Relaxed structures from a DFT study of a free-standing 0.76 nm diameter [100] nanowire of TiSi (Pnma); 20 atoms per repeat

They can include metastable forms, forms that only their symmetry keeps from distorting, and reference structures, such as a clean host or a free molecule. Many lattices were held, and may come from another functional.

A wire (10 Si and 10 Ti atoms), relaxed in PBEsol:
20
Lattice="6.5106 0 0 0 17.7 0 0 -8.85 15.3286" pbc="T F F"
Si 0.454 5.374 4.707
Ti 1.853 3.369 4.874
Si 3.318 5.361 5.526
Ti 5.384 3.661 5.835
Si 3.583 1.681 5.857
Ti 5.383 6.796 6.011
Ti 1.184 1.939 6.995
Si 3.061 7.191 6.976
Si 3.022 3.565 7.128
Ti 1.197 5.314 7.167
Si 6.277 3.565 8.201
Ti 4.452 5.314 8.161
Ti 4.439 1.939 8.334
Si 6.317 7.191 8.353
Ti 2.127 6.796 9.318
Si 0.328 1.681 9.472
Ti 2.129 3.661 9.494
Si 0.062 5.361 9.803
Ti 5.108 3.369 10.455
Si 3.709 5.374 10.622

A wire (10 Si and 10 Ti atoms), relaxed in r2SCAN:
20
Lattice="6.5106 0 0 0 17.7 0 0 -8.85 15.3286" pbc="T F F"
Si 0.457 5.381 4.669
Ti 1.861 3.375 4.841
Si 3.321 5.367 5.525
Si 3.573 1.663 5.846
Ti 5.384 3.65 5.825
Ti 5.399 6.811 6.009
Si 3.063 7.199 6.95
Ti 1.167 1.927 6.991
Si 3.019 3.557 7.113
Ti 1.195 5.321 7.159
Si 6.274 3.557 8.216
Ti 4.45 5.321 8.17
Ti 4.423 1.927 8.337
Si 6.319 7.199 8.38
Ti 2.144 6.811 9.32
Si 0.318 1.663 9.482
Ti 2.128 3.65 9.503
Si 0.066 5.366 9.804
Ti 5.116 3.375 10.488
Si 3.713 5.38 10.66

A wire (10 Si and 10 Ti atoms, net moment 3.2 μB), relaxed in r2SCAN:
20
Lattice="6.5106 0 0 0 17.7 0 0 -8.85 15.3286" pbc="T F F"
Si 0.479 5.367 4.657
Ti 1.874 3.354 4.846
Si 3.294 5.365 5.512
Ti 5.368 3.672 5.825
Si 3.561 1.652 5.86
Ti 5.398 6.792 6.016
Si 3.059 7.225 6.927
Ti 1.198 1.92 7.033
Si 3.017 3.567 7.117
Ti 1.189 5.339 7.171
Si 6.272 3.567 8.211
Ti 4.444 5.339 8.158
Ti 4.454 1.919 8.294
Si 6.315 7.225 8.403
Ti 2.143 6.791 9.313
Si 0.306 1.651 9.468
Ti 2.113 3.672 9.503
Si 0.039 5.365 9.816
Ti 5.129 3.353 10.483
Si 3.734 5.366 10.672
